Relaxed surfaces of CdHgMg2S4 (Pmn21)

Miller indices refer to the conventional cell with roughly a = 8.2 Å, b = 7.1 Å, c = 6.6 Å. A slab's termination, or an adsorbate's site, needn't be the most stable one. Unless it was free, the lattice is the bulk crystal's, which may come from another functional.

A (010) slab (4 Cd, 4 Hg, 8 Mg and 16 S atoms), relaxed in r2SCAN:
32
Lattice="6.6605 0 0 0 8.2049 0 0 0 26.117" pbc="T T F"
S 3.966 4.102 7.046
S 4.033 0 7.079
Cd 6.333 0 7.784
Hg 6.233 4.102 7.8
Mg 3.385 2.041 8.206
Mg 3.385 6.164 8.206
S 0.922 2.058 8.48
S 0.922 6.147 8.48
S 4.296 2.072 10.543
S 4.296 6.133 10.543
Mg 0.083 2.059 10.798
Mg 0.083 6.146 10.798
Hg 3.415 0 11.753
Cd 3.415 4.102 11.791
S 0.83 0 11.885
S 0.859 4.102 11.886
S 4.189 0 14.231
S 4.16 4.102 14.232
Cd 0.085 0 14.326
Hg 0.085 4.102 14.364
Mg 3.414 2.043 15.319
Mg 3.414 6.161 15.319
S 0.966 2.03 15.574
S 0.966 6.175 15.574
S 4.252 2.044 17.637
S 4.252 6.16 17.637
Mg 0.055 2.061 17.911
Mg 0.055 6.144 17.911
Hg 2.903 0 18.317
Cd 3.003 4.102 18.333
S 0.702 4.102 19.038
S 0.636 0 19.071

A (120) slab (8 Cd, 8 Hg, 16 Mg and 32 S atoms), relaxed in r2SCAN:
64
Lattice="6.6605 0 0 0 17.8672 0 0 0 26.7825" pbc="T T F"
S 4.071 15.421 7.124
S 0.873 0.168 7.427
Cd 6.388 15.889 7.696
S 4.24 4.588 7.773
Mg 3.119 17.454 7.855
S 0.724 7.183 8.133
Mg 6.461 5.02 8.477
Hg 3.037 6.557 8.57
S 4.024 11.663 8.657
Mg 3.405 13.987 8.962
S 0.936 14.187 9.153
Hg 6.294 12.03 9.346
S 4.271 0.9 9.529
Mg 0.081 1.002 9.551
Cd 3.398 3.278 9.757
S 0.831 3.322 9.851
Cd 0.018 8.071 10.379
S 4.126 8 10.456
Mg 3.379 10.343 10.577
S 0.932 10.411 10.799
S 4.28 14.957 11.115
Mg 0.079 15.086 11.281
S 0.803 17.423 11.448
Hg 3.39 17.331 11.502
S 4.131 4.262 12.019
Hg 0.047 4.274 12.159
Mg 3.397 6.598 12.324
S 0.938 6.669 12.336
S 4.281 11.241 12.715
Mg 0.07 11.265 12.926
S 0.843 13.604 13.077
Cd 3.407 13.599 13.085
Cd 0.076 0.501 13.697
S 4.173 0.496 13.706
Mg 3.4 2.834 13.856
S 0.951 2.859 14.068
S 4.268 7.43 14.446
Mg 0.067 7.501 14.459
Hg 3.377 9.826 14.623
S 0.801 9.838 14.763
S 4.134 14.544 15.335
Hg 0.06 14.635 15.281
Mg 3.409 16.88 15.501
S 0.95 17.009 15.668
S 4.262 3.689 15.984
Mg 0.049 3.756 16.206
S 0.795 6.099 16.327
Cd 3.348 6.029 16.404
S 4.162 10.777 16.932
Cd 0.068 10.821 17.025
Mg 3.411 13.098 17.231
S 0.941 13.2 17.254
Hg 2.963 2.069 17.436
S 4.266 17.78 17.629
Mg 0.075 0.112 17.821
S 0.694 2.436 18.125
Hg 6.367 7.543 18.213
Mg 3.13 9.079 18.306
S 4.054 6.917 18.649
Mg 6.449 14.512 18.928
S 0.91 9.511 19.009
Cd 3.057 16.078 19.086
S 4.203 13.931 19.355
S 0.741 16.546 19.658

A (110) slab (4 Cd, 4 Hg, 8 Mg and 16 S atoms), relaxed in r2SCAN with the first 13 atoms held:
32
Lattice="6.6605 0 0 0 10.8294 0 0 0 24.2031" pbc="T T F"
Hg 6.639 3.892 10.333
S 4.066 3.91 10.353
S 0.736 10.028 11.17
Hg 3.309 10.045 11.19
S 4.213 7.677 11.607
Mg 0.002 7.738 11.658
Mg 3.332 3.088 12.545
S 0.882 3.129 12.613
S 4.1 0.812 13.043
Cd 6.651 0.783 13.009
S 0.77 6.909 13.835
Cd 3.32 6.938 13.869
S 4.213 4.592 14.265
S 0.785 9.484 7.139
S 4.013 6.901 7.618
Mg 3.031 9.049 7.68
Cd 6.347 7.488 8.026
S 0.644 2.399 8.399
Mg 0.028 0.119 8.922
S 4.201 10.817 8.866
Cd 2.983 2.166 8.958
Mg 3.326 6.19 9.82
S 0.865 6.285 9.909
Mg 6.657 4.647 14.356
Hg 6.25 8.673 15.194
S 0.884 0.024 15.296
Mg 3.366 10.715 15.265
S 3.941 8.429 15.806
Hg 2.984 3.279 16.173
Mg 6.404 1.792 16.509
S 0.684 3.967 16.576
S 4.162 1.333 17.055

A (100) slab (4 Cd, 4 Hg, 8 Mg and 16 S atoms), relaxed in r2SCAN with the first 16 atoms held:
32
Lattice="6.6605 0 0 0 7.068 0 0 0 28.7539" pbc="T T F"
S 4.1 1.245 11.292
Cd 6.651 1.199 11.292
S 0.736 5.84 11.292
Hg 3.309 5.867 11.292
S 0.882 2.431 13.328
Mg 3.332 2.352 13.341
Mg 0.002 4.716 13.346
S 4.213 4.637 13.359
S 4.066 1.228 15.395
Hg 6.639 1.201 15.395
S 0.77 5.823 15.395
Cd 3.32 5.868 15.395
Mg 3.332 2.352 17.448
S 4.213 4.637 17.431
Mg 0.002 4.716 17.444
S 0.882 2.431 17.461
S 3.999 1.408 7.132
S 0.752 5.661 7.134
Hg 6.26 0.676 7.58
Cd 3.05 6.281 7.667
S 0.861 2.352 9.211
Mg 3.311 2.4 9.246
Mg 0.031 4.644 9.231
S 4.224 4.676 9.21
S 4.118 1.249 19.488
S 0.767 5.832 19.484
Cd 0.043 1.21 19.573
Hg 3.397 5.817 19.611
Mg 3.106 2.689 21.146
Mg 6.444 4.392 21.154
S 0.831 2.337 21.678
S 4.169 4.732 21.743
